Relaxed structures from a DFT study of these cases:
- an O vacancy with added S near the interface of amorphous Al2O3 on amorphous InGaZnO4
- an O vacancy near the interface of amorphous Al2O3 on amorphous InGaZnO4

They can include metastable forms and reference structures, such as a clean host or a free molecule. Learned potentials proposed many of the starting structures, and made any amorphous part.

A periodic cell (Al52Ga20In20O157SZn20, charge +4), relaxed in r2SCAN:
270
Lattice="11 0 0 0 11 0 0 0 25.6374" pbc="T T T"
Ga 8.311 3.644 0.001
O 7.596 9.453 0.172
O 0.267 9.798 0.242
O 9.678 5.964 0.293
In 2.794 3.907 0.563
Zn 3.468 0.495 0.701
O 5.852 7.212 0.651
Zn 6.599 10.879 0.841
O 5.819 3.162 1.128
Ga 5.825 5.32 1.115
In 3.76 7.562 1.079
O 1.55 7.718 1.109
In 9.35 9.073 1.217
O 3.971 5.418 1.364
Zn 0.025 2.858 1.519
In 0.445 6.025 1.52
O 9.2 3.594 1.578
O 3.371 9.773 1.628
O 0.142 0.926 1.659
O 3.049 2.132 1.693
Zn 1.486 9.604 1.867
O 1.115 4.25 2.335
O 5.707 0.256 2.464
Ga 5.895 2.108 2.578
O 9.661 7.418 2.648
O 8.769 10.515 2.575
O 6.535 5.531 2.887
O 4.404 7.689 3.13
Ga 10.352 0.256 3.168
Zn 8.463 5.952 3.324
Ga 2.926 2.014 3.519
Zn 8.935 2.984 3.455
O 0.408 9.677 3.497
O 7.391 1.97 3.602
O 1.094 6.628 3.619
In 4.273 9.86 3.567
O 4.702 2.666 3.916
Zn 5.092 4.7 4.014
Ga 10.789 7.927 4.038
Ga 1.455 4.783 4.103
O 2.892 0.325 4.167
In 7.394 10.912 4.227
Zn 2.947 7.072 4.266
O 9.451 4.576 4.352
O 10.171 1.498 4.495
In 6.051 7.354 4.455
O 1.787 2.957 4.573
O 3.293 5.175 4.621
O 6.02 9.411 4.6
O 7.928 6.837 5.142
O 2.927 8.778 5.129
Zn 1.601 10.174 5.072
O 8.817 10.066 5.544
Ga 5.627 2.444 5.633
O 6.235 4.196 5.583
Zn 0.153 2.947 5.731
O 10.691 8.073 5.815
O 6.6 0.962 5.942
O 0.906 4.938 5.954
In 8.398 4.862 6.117
O 5.022 6.806 6.21
In 9.76 0.61 6.526
In 2.798 4.067 6.506
O 4.08 2.327 6.667
In 8.719 8.241 6.697
O 0.829 10.771 6.746
Zn 0.311 6.521 6.861
O 9.617 2.741 6.982
In 3.829 8.293 6.983
Zn 2.652 0.931 7.179
O 1.442 2.567 7.291
O 4.116 10.391 7.336
Zn 5.685 5.407 7.424
O 9.442 6.262 7.479
O 1.739 7.7 7.652
In 6.329 10.815 7.655
O 7.024 8.81 7.805
O 7.394 4.448 7.901
Ga 0.789 9.31 7.917
O 4.036 4.511 8.134
O 8.411 0.437 8.154
In 8.044 2.547 8.572
Ga 4.384 2.683 8.641
O 10.076 9.029 8.595
O 6.042 1.855 8.659
In 0.211 3.083 8.899
Zn 8.526 5.514 9.121
O 4.154 8.319 9.1
O 3.293 1.151 9.157
O 5.908 6.138 9.306
Ga 3.849 10.219 9.261
O 1.912 9.768 9.372
O 10.908 1.101 9.487
Zn 2.227 7.645 9.63
O 9.4 3.794 9.704
In 6.297 8.176 9.68
O 5.687 10.372 9.807
In 9.32 10.933 10.014
Zn 1.592 0.519 10.131
O 1.675 3.918 10.086
Ga 9.964 7.914 10.142
Ga 4.624 5.269 10.275
O 8.293 7.091 10.251
O 4.512 3.403 10.445
O 0.467 6.936 10.362
Zn 6.085 1.215 10.571
O 8.022 1.498 10.606
O 3.157 6.39 10.775
Ga 2.863 3.001 11.247
O 9.746 9.377 11.301
In 1.192 5.381 11.619
O 2.133 1.405 11.703
In 9.125 2.818 11.779
O 3.389 9.361 11.796
O 5.399 5.886 11.997
Zn 7.492 6.314 11.981
Ga 4.215 7.507 11.957
O 5.899 8.441 11.964
O 5.18 1.206 12.237
O 10.861 3.763 12.281
O 8.101 4.571 12.395
Zn 4.985 10.31 12.43
O 2.817 4.244 12.593
O 10.105 1.075 12.741
Ga 0.92 1.234 13.053
Ga 9.792 8.936 13.105
O 8.303 7.741 13.225
Ga 2.286 9.123 13.294
Zn 4.363 4.916 13.419
O 0.546 8.287 13.384
O 3.248 7.355 13.485
O 0.609 5.644 13.641
Ga 5.926 2.032 13.656
O 7.788 2.207 13.724
Ga 6.702 8.441 13.784
O 1.524 10.741 13.899
O 5.872 3.847 13.973
O 6.251 10.197 14.049
Al 0.05 4.048 14.093
Al 7.74 4.087 14.066
O 1.007 2.556 14.278
Al 0.659 7.025 14.644
O 9.475 9.929 14.598
In 9.277 1.041 14.763
O 9.414 3.87 14.83
O 7.442 5.595 15.04
O 3.142 9.254 15.068
O 5.727 7.618 15.219
O 5.316 1.468 15.345
O 4.121 5.707 15.311
Al 3.654 7.527 15.301
O 10.218 7.253 15.605
Al 1.962 10.442 15.635
O 1.984 6.808 15.741
Al 6.17 10.941 15.653
O 3.063 3.42 15.802
Al 5.808 5.718 15.834
Al 1.408 2.542 16.048
O 0.659 4.287 16.037
Al 8.66 6.497 16.008
Al 2.449 5.071 16.054
Al 9.826 8.983 16.085
O 7.81 0.327 16.202
O 2.237 1.017 16.275
O 8.177 8.235 16.344
O 0.48 9.668 16.342
O 10.524 1.903 16.363
Al 4.583 2.771 16.382
Al 9.798 3.59 16.636
O 5.732 4.107 16.742
O 5.536 9.763 16.787
Al 6.507 8.22 16.92
O 8.07 2.84 17.201
O 8.929 5.178 17.197
O 3.961 7.675 17.268
O 6.619 6.386 17.381
Al 7.263 4.353 17.593
Al 7.887 1.187 17.742
O 2.717 10.178 17.659
O 2.503 5.219 17.831
Al 4.176 9.325 17.805
O 4.269 1.946 17.895
O 1.525 2.586 18.041
Al 0.984 9.589 18.048
Al 2.623 1.064 18.109
Al 2.728 6.886 18.297
O 10.319 3.516 18.456
O 10.159 9.089 18.484
O 6.463 0.573 18.612
Al 1.16 4.309 18.625
O 1.366 7.957 18.559
O 9.332 0.845 18.701
Al 10.896 1.81 18.668
O 6.748 8.503 18.7
O 0.864 0.211 18.814
O 0.114 5.743 18.934
Al 7.203 6.792 19.137
Al 9.438 5.033 19.186
O 7.46 4.745 19.315
Al 10.687 7.449 19.252
Al 5.087 1.53 19.426
O 8.941 6.827 19.389
O 4.547 9.378 19.59
Al 9.486 10.322 19.584
Al 6.373 10.003 19.704
O 3.334 0.895 19.87
O 3.486 6.734 19.898
O 1.872 4.259 20.343
O 5.956 2.828 20.395
O 5.97 6.406 20.372
O 7.981 10.249 20.424
O 0.46 1.927 20.456
Al 0.99 0.203 20.69
Al 6.149 4.633 20.747
Al 4.846 7.788 20.666
O 2.078 9.757 20.845
O 5.584 0.373 20.881
O 9.79 4.557 20.894
Al 3.758 10.48 20.924
Al 2.989 5.475 21.027
O 0.111 7.479 20.988
O 10.463 10.352 21.011
O 6.187 8.819 21.402
Al 1.32 3.006 21.488
O 4.386 4.545 21.63
Al 6.562 1.725 21.711
Al 0.125 5.705 21.707
Al 1.691 8.165 21.742
O 3.644 8.224 21.969
Al 7.557 9.673 22.013
O 1.853 6.304 22.103
O 8.239 2.258 22.233
O 7.154 4.753 22.292
Al 8.861 4.087 22.364
O 0.981 0.447 22.521
O 2.689 2.424 22.521
O 0.536 4.05 22.655
O 3.853 10.912 22.749
O 9.714 5.939 22.807
O 9.036 9.104 22.777
Al 10.625 10.205 22.795
Al 4.153 3.325 22.901
O 7.075 0.087 23.067
O 5.585 2.271 23.112
Al 9.035 7.437 23.205
Al 2.444 0.817 23.314
O 0.786 8.839 23.287
Al 4.204 7.874 23.575
Al 8.432 1.265 23.725
Al 6.514 5.686 23.666
O 4.944 6.333 23.675
Al 5.346 10.818 23.69
O 7.452 7.185 23.886
O 9.914 0.356 24.125
O 9.374 3.73 24.113
O 5.416 9.107 24.168
Al 0.166 3.914 24.354
O 4.141 3.413 24.677
O 2.974 8.113 24.77
O 2.09 0.447 24.973
Al 5.694 2.486 25.039
Al 1.261 8.454 25
O 7.529 1.973 25.105
Al 6.616 8.194 25.085
O 6.844 4.754 25.181
S 10.061 7.337 25.192
O 5.192 0.7 25.255
O 0.441 2.446 25.26
Al 0.332 0.649 25.44
O 1.184 4.984 25.352

A periodic cell (Al52Ga20In20O157SZn20, charge +4), relaxed in r2SCAN:
270
Lattice="11 0 0 0 11 0 0 0 25.6374" pbc="T T T"
O 0.324 9.582 0.04
Ga 8.526 3.816 0.192
S 10.054 8.481 0.223
O 7.361 9.483 0.26
In 2.716 3.977 0.479
Zn 3.535 0.532 0.686
Zn 6.99 0.302 0.774
O 6.116 7.262 0.9
O 1.662 7.669 0.943
O 9.237 5.407 1.071
In 3.851 7.545 1.063
O 5.832 3.197 1.202
Ga 5.855 5.244 1.159
O 4.018 5.445 1.23
In 0.225 6.143 1.253
O 0.208 0.813 1.492
O 3.336 9.762 1.546
O 2.965 2.185 1.609
Zn 0.037 2.841 1.567
O 9.098 2.777 1.616
Zn 1.456 9.514 1.845
In 7.697 8.676 2.105
O 1.046 4.369 2.17
O 5.691 0.332 2.386
O 8.475 10.677 2.48
Ga 5.767 2.142 2.64
Ga 10.198 0.165 2.88
Zn 8.528 5.567 2.928
O 6.445 5.444 2.981
O 9.065 7.478 3.043
O 4.282 7.647 3.139
Ga 2.757 2.009 3.424
O 0.261 9.636 3.382
In 4.301 9.852 3.439
Zn 8.847 2.773 3.536
O 0.836 6.706 3.471
O 6.365 9.127 3.769
O 4.489 2.691 3.892
O 2.831 0.289 4.006
O 7.088 2.139 3.951
Zn 4.91 4.658 4.031
Ga 1.281 4.837 3.958
Ga 10.532 7.959 4.026
Zn 2.726 7.137 4.179
O 10.049 1.315 4.334
O 9.367 4.457 4.313
In 7.324 10.994 4.262
O 1.566 2.968 4.42
O 3.11 5.226 4.519
In 5.979 7.163 4.452
Zn 1.526 10.176 4.938
O 2.911 8.826 5.072
Ga 5.51 2.355 5.547
O 7.703 6.775 5.471
O 8.652 10.031 5.567
Zn 0.009 3.023 5.662
O 6.008 4.159 5.663
O 6.058 0.622 5.801
O 0.803 4.975 5.839
O 10.614 8.124 5.821
In 8.345 4.86 6.076
O 4.869 6.795 6.194
In 9.737 0.568 6.418
In 2.689 4.08 6.401
O 3.927 2.311 6.601
In 8.632 8.204 6.749
O 0.787 10.757 6.668
O 9.438 2.693 6.787
Zn 0.261 6.535 6.809
In 3.711 8.28 6.983
Zn 2.547 0.921 7.15
O 1.304 2.603 7.213
Zn 5.61 5.357 7.368
O 3.983 10.355 7.365
O 9.464 6.222 7.502
O 1.674 7.699 7.632
In 6.223 10.816 7.705
O 7.361 4.45 7.881
O 6.957 8.842 7.867
Ga 0.719 9.308 7.863
O 8.339 0.45 8.056
O 3.914 4.504 8.062
O 5.977 1.873 8.547
In 8.016 2.542 8.507
Ga 4.288 2.686 8.546
O 10.009 9.031 8.574
In 0.22 3.082 8.912
O 3.189 1.177 9.118
Zn 8.518 5.495 9.091
O 4.084 8.315 9.122
O 5.822 6.117 9.226
Ga 3.748 10.212 9.279
O 10.837 1.097 9.441
O 1.811 9.759 9.358
O 9.389 3.763 9.649
Zn 2.162 7.641 9.632
In 6.219 8.147 9.683
O 5.572 10.426 9.839
In 9.243 10.901 9.912
Zn 1.505 0.511 10.123
O 1.691 3.883 10.088
Ga 9.925 7.896 10.125
O 8.252 7.065 10.224
Ga 4.583 5.25 10.254
O 4.513 3.376 10.37
O 0.424 6.912 10.357
Zn 6.008 1.311 10.519
O 7.974 1.494 10.544
O 3.12 6.377 10.767
Ga 2.893 2.953 11.234
O 9.723 9.388 11.254
In 1.204 5.349 11.601
O 2.12 1.372 11.681
In 9.114 2.778 11.752
O 3.379 9.365 11.769
O 5.4 5.886 11.939
Ga 4.201 7.507 11.925
O 5.888 8.449 11.933
Zn 7.508 6.301 11.972
O 5.154 1.246 12.221
O 10.85 3.741 12.264
Zn 5.009 10.331 12.345
O 8.129 4.56 12.381
O 2.863 4.217 12.559
O 10.12 1.079 12.744
Ga 0.936 1.222 13.057
Ga 9.809 8.957 13.06
O 8.313 7.763 13.185
O 0.567 8.286 13.344
Ga 2.308 9.132 13.288
Zn 4.386 4.923 13.408
O 3.278 7.355 13.474
Ga 5.934 2.046 13.64
O 0.637 5.617 13.618
O 7.797 2.198 13.687
Ga 6.714 8.46 13.752
O 1.541 10.737 13.912
O 5.902 3.862 13.971
O 6.268 10.215 14.014
Al 0.066 4.023 14.081
Al 7.773 4.079 14.056
O 1.027 2.541 14.28
Al 0.697 7.015 14.598
O 9.515 9.957 14.554
In 9.317 1.089 14.773
O 9.44 3.801 14.832
O 7.497 5.601 15.018
O 3.173 9.254 15.056
O 5.781 7.628 15.21
O 5.358 1.484 15.339
O 4.172 5.713 15.308
Al 3.696 7.53 15.289
O 10.253 7.255 15.55
Al 2 10.44 15.644
Al 6.216 10.955 15.625
O 2.018 6.806 15.708
O 3.107 3.425 15.8
Al 5.867 5.718 15.826
Al 1.448 2.543 16.047
O 0.687 4.288 16.017
Al 2.475 5.071 16.036
Al 8.704 6.503 16.007
Al 9.876 8.987 16.006
O 7.854 0.347 16.192
O 2.282 1.018 16.275
O 8.242 8.254 16.339
O 10.579 1.91 16.435
Al 4.637 2.79 16.383
O 0.507 9.668 16.351
Al 9.859 3.609 16.666
O 5.804 4.118 16.756
O 5.598 9.779 16.774
Al 6.571 8.238 16.909
O 8.136 2.841 17.227
O 8.998 5.184 17.173
O 4.015 7.69 17.244
O 6.702 6.397 17.373
Al 7.351 4.363 17.61
Al 7.952 1.184 17.748
O 2.763 10.171 17.652
O 2.526 5.233 17.808
Al 4.237 9.34 17.792
O 4.329 1.947 17.891
O 1.578 2.6 18.032
Al 2.672 1.068 18.104
Al 1.02 9.585 18.06
Al 2.791 6.89 18.272
O 10.367 3.548 18.528
O 6.539 0.577 18.64
Al 10.946 1.818 18.641
O 1.422 7.942 18.553
O 10.249 9.099 18.566
O 9.384 0.844 18.727
Al 1.256 4.298 18.682
O 6.819 8.515 18.695
O 0.934 0.227 18.808
O 0.223 5.713 19.12
Al 7.3 6.81 19.119
O 7.569 4.726 19.347
Al 9.52 5.041 19.332
O 9.03 6.833 19.346
Al 10.761 7.453 19.292
Al 5.146 1.538 19.423
O 4.63 9.389 19.576
Al 9.555 10.333 19.624
Al 6.464 10.004 19.735
O 3.598 6.722 19.841
O 3.395 0.902 19.869
O 2.111 4.173 20.307
O 6.068 6.401 20.345
O 6.003 2.84 20.429
O 0.538 1.952 20.452
O 8.063 10.232 20.483
Al 4.95 7.788 20.593
Al 1.078 0.227 20.676
Al 6.236 4.655 20.779
O 2.169 9.762 20.832
O 5.635 0.365 20.883
Al 3.844 10.493 20.923
Al 3.1 5.474 20.987
O 0.169 7.533 21.026
O 10.548 10.39 21.033
O 9.747 4.809 21.135
O 6.289 8.785 21.393
Al 1.445 3.011 21.476
Al 6.617 1.684 21.712
O 4.51 4.649 21.728
Al 1.795 8.165 21.687
Al 0.191 5.821 21.865
O 3.761 8.191 21.911
O 1.975 6.326 22.029
Al 7.677 9.592 22.073
O 8.302 2.221 22.224
O 7.237 4.776 22.336
Al 8.838 3.938 22.365
O 1.09 0.455 22.51
O 2.805 2.425 22.519
O 0.645 4.072 22.594
Al 10.739 10.225 22.796
O 3.936 10.902 22.765
Al 4.25 3.346 22.912
O 9.187 9.105 22.878
O 7.178 0.103 23.038
O 5.664 2.264 23.117
Al 2.542 0.829 23.312
O 0.933 8.815 23.255
O 10.437 6.208 23.43
Al 4.438 8.027 23.48
Al 9.513 7.605 23.747
Al 5.447 10.95 23.724
Al 8.473 1.253 23.754
Al 6.849 5.719 23.777
O 5.443 6.698 23.943
O 10.026 0.45 24.11
O 9.36 3.851 24.108
O 5.605 9.225 24.061
O 7.886 7.124 24.201
Al 0.149 4.227 24.254
O 4.212 3.518 24.667
O 3.242 8.15 24.713
Al 1.552 8.417 24.873
O 2.078 0.474 24.958
Al 6.608 8.11 25.022
O 7.578 1.916 25.148
Al 5.786 2.612 25.074
O 0.504 2.707 25.232
O 6.862 4.62 25.201
O 1.229 5.215 25.249
O 5.205 0.829 25.258
Al 0.372 0.917 25.317

A periodic cell (Al52Ga20In20O157SZn20, charge +1, net moment 1 μB), relaxed in r2SCAN:
270
Lattice="11 0 0 0 11 0 0 0 25.6374" pbc="T T T"
Ga 8.307 3.799 0.063
S 9.605 6.851 0.219
O 7.608 9.556 0.215
O 0.043 9.771 0.272
In 2.829 3.909 0.505
O 5.83 7.256 0.537
Zn 6.777 0.18 0.735
Zn 3.666 0.507 0.769
O 8.53 5.788 0.827
O 1.627 7.931 0.877
In 3.803 7.714 1.022
Ga 5.775 5.383 1.088
O 5.799 3.28 1.162
O 3.901 5.534 1.22
In 0.718 6.16 1.288
In 9.261 9.115 1.379
Zn 0.112 2.853 1.491
O 9.215 3.222 1.524
O 3.006 2.142 1.618
O 0.278 0.91 1.662
O 3.304 9.835 1.654
Zn 1.416 9.685 1.908
O 5.529 0.397 2.196
O 1.117 4.346 2.218
Ga 5.842 2.163 2.586
O 8.741 10.721 2.617
O 6.427 5.614 2.87
O 9.358 7.707 2.954
Zn 8.416 5.978 3.108
O 4.429 7.785 3.083
Ga 10.383 0.359 3.173
Zn 8.87 2.967 3.437
Ga 2.902 2.038 3.464
O 1.061 6.726 3.464
O 0.374 9.738 3.535
In 4.351 9.952 3.536
O 7.232 2.035 3.755
O 4.632 2.73 3.89
Ga 1.356 4.833 4.021
Zn 5.044 4.777 4.052
Ga 10.752 7.963 4.087
O 2.913 0.36 4.152
O 9.313 4.649 4.228
Zn 2.957 7.136 4.216
O 10.083 1.637 4.399
O 1.716 2.982 4.446
In 6.11 7.458 4.409
O 6.169 9.537 4.437
In 7.625 0.025 4.473
O 3.2 5.231 4.541
Zn 1.638 10.168 5.047
O 3.002 8.811 5.131
O 7.91 6.931 5.236
Ga 5.685 2.44 5.569
O 6.196 4.221 5.553
Zn 0.099 2.783 5.677
O 8.976 10.171 5.825
O 0.805 4.884 5.851
O 10.809 8.078 5.868
In 8.321 4.976 6.021
O 6.664 1.006 6.098
O 5.042 6.801 6.117
In 2.751 4.02 6.376
O 4.09 2.297 6.572
In 8.77 8.243 6.769
O 0.991 10.696 6.794
Zn 0.333 6.446 6.853
In 3.906 8.261 6.989
Zn 2.731 0.876 7.107
O 9.691 2.559 7.129
In 9.942 0.428 7.177
O 1.45 2.517 7.199
Zn 5.644 5.384 7.391
O 4.197 10.358 7.369
O 9.472 6.238 7.461
O 1.85 7.546 7.646
O 7.417 4.44 7.83
O 7.006 8.811 7.832
Ga 0.894 9.142 7.84
In 6.352 10.836 7.804
O 3.968 4.494 8.015
O 8.332 0.374 8.542
Ga 4.324 2.704 8.547
O 10.169 8.934 8.492
In 8.007 2.565 8.574
O 5.99 1.897 8.667
In 0.207 3.087 8.806
O 3.262 1.156 9.095
Zn 8.51 5.536 9.067
O 4.209 8.292 9.111
O 10.832 1.016 9.313
O 5.918 6.078 9.292
O 1.942 9.7 9.349
Ga 3.847 10.181 9.281
Zn 2.255 7.573 9.641
O 9.426 3.849 9.678
In 6.309 8.127 9.681
Zn 1.552 0.5 9.972
O 1.652 3.906 10.025
O 5.605 10.433 9.974
Ga 9.983 7.951 10.098
O 8.308 7.104 10.237
Ga 4.677 5.252 10.345
O 4.484 3.383 10.397
O 0.466 6.942 10.41
In 9.283 0.217 10.526
Zn 5.939 1.433 10.6
O 7.874 1.779 10.725
O 3.176 6.344 10.799
Ga 2.818 2.98 11.199
O 9.749 9.365 11.314
O 2.067 1.362 11.586
In 1.197 5.336 11.625
In 9.143 3.075 11.716
O 3.404 9.303 11.795
O 5.408 5.878 12.031
Zn 7.482 6.358 11.979
Ga 4.224 7.465 11.982
O 5.921 8.414 11.984
Zn 5.063 10.3 12.242
O 5.114 1.223 12.302
O 10.979 3.639 12.293
O 10.049 1.007 12.496
O 8.101 4.654 12.485
O 2.783 4.157 12.589
Ga 0.865 1.218 12.938
Ga 9.807 8.9 13.109
O 8.309 7.747 13.27
Ga 2.296 9.092 13.277
Zn 4.333 4.833 13.419
O 0.551 8.254 13.415
O 3.237 7.328 13.505
Ga 5.918 2.006 13.708
O 0.561 5.596 13.654
O 7.783 2.179 13.775
Ga 6.689 8.438 13.793
O 1.5 10.727 13.827
O 5.861 3.814 14.047
O 6.275 10.196 14.044
Al 0.063 3.968 14.089
Al 7.723 4.058 14.095
O 0.803 2.352 14.345
O 9.519 9.971 14.574
Al 0.65 6.974 14.652
In 9.305 1.085 14.769
O 9.419 3.776 14.853
O 7.454 5.559 15.08
O 3.09 9.224 15.088
O 5.722 7.586 15.225
O 4.108 5.671 15.331
Al 3.629 7.493 15.309
O 5.33 1.431 15.405
O 10.211 7.25 15.616
Al 1.905 10.434 15.563
Al 6.196 10.91 15.655
O 3.055 3.354 15.789
Al 5.803 5.672 15.825
O 1.969 6.754 15.757
O 0.674 4.221 16.009
Al 8.654 6.491 16.034
Al 1.392 2.471 16.062
Al 2.451 5.015 16.053
Al 9.82 8.992 16.056
O 7.836 0.296 16.219
O 2.234 0.954 16.293
O 8.175 8.245 16.332
O 0.468 9.666 16.349
Al 4.584 2.74 16.412
O 10.514 1.848 16.52
Al 9.805 3.56 16.665
O 5.717 4.091 16.795
O 5.537 9.733 16.779
Al 6.505 8.195 16.916
O 8.063 2.812 17.228
O 8.952 5.151 17.193
O 3.959 7.646 17.275
O 6.651 6.366 17.372
Al 7.277 4.338 17.597
O 2.727 10.152 17.737
Al 7.88 1.153 17.761
O 2.512 5.172 17.831
Al 4.183 9.3 17.807
O 4.268 1.912 17.929
O 1.544 2.553 18.045
Al 2.627 1.017 18.136
Al 0.994 9.57 18.055
Al 2.724 6.844 18.297
O 10.336 3.511 18.477
O 1.372 7.927 18.54
O 10.178 9.075 18.517
O 6.467 0.514 18.64
Al 10.868 1.771 18.587
Al 1.177 4.265 18.657
O 6.759 8.479 18.696
O 0.839 0.19 18.815
O 9.293 0.815 18.759
O 0.159 5.721 18.964
Al 7.231 6.772 19.125
Al 9.475 5.019 19.21
O 7.495 4.721 19.315
O 8.965 6.812 19.338
Al 10.706 7.429 19.261
Al 5.088 1.464 19.458
O 4.567 9.337 19.59
Al 9.47 10.283 19.611
Al 6.384 9.951 19.754
O 3.356 0.829 19.905
O 3.486 6.699 19.907
O 1.934 4.193 20.346
O 5.966 6.359 20.314
O 0.442 1.911 20.43
O 6.005 2.786 20.377
O 7.991 10.152 20.483
Al 4.864 7.741 20.642
Al 0.932 0.197 20.691
Al 6.189 4.602 20.724
O 1.992 9.741 20.826
O 5.623 0.326 20.92
O 9.8 4.624 20.923
Al 3.003 5.439 21.043
O 0.106 7.495 20.995
Al 3.701 10.359 20.951
O 10.411 10.351 21.057
O 6.218 8.736 21.407
Al 1.312 2.965 21.472
O 4.411 4.486 21.614
Al 6.658 1.689 21.675
Al 0.109 5.747 21.729
Al 1.657 8.152 21.741
O 3.65 8.367 21.879
O 1.875 6.301 22.093
Al 7.58 9.582 22.095
O 8.279 2.344 22.25
O 7.193 4.808 22.256
Al 8.905 4.166 22.39
O 0.944 0.444 22.522
O 2.659 2.368 22.553
O 0.522 4.008 22.62
Al 4.159 3.236 22.841
Al 10.587 10.197 22.827
O 3.823 10.907 22.756
O 9.823 5.98 22.942
O 9.062 9.046 22.946
O 7.181 0.15 23.004
O 5.588 2.174 23.048
Al 2.397 0.751 23.345
O 0.783 8.848 23.323
O 4.994 6.514 23.429
Al 4.345 8.097 23.46
Al 5.397 0.043 23.593
Al 6.497 5.748 23.597
Al 9.187 7.409 23.553
Al 8.458 1.349 23.738
O 7.51 7.173 23.994
O 5.609 9.275 24.032
O 9.907 0.408 24.131
O 9.4 3.746 24.178
Al 0.208 3.827 24.31
O 4.146 3.447 24.594
O 3.182 8.399 24.689
O 1.979 0.013 24.939
Al 1.556 9.046 24.943
Al 5.754 2.674 25.024
O 6.644 4.584 24.985
O 7.526 1.988 25.139
Al 6.662 8.312 25.081
O 5.177 0.846 25.178
O 0.616 2.354 25.183
O 1.204 4.942 25.245
Al 0.26 0.598 25.471
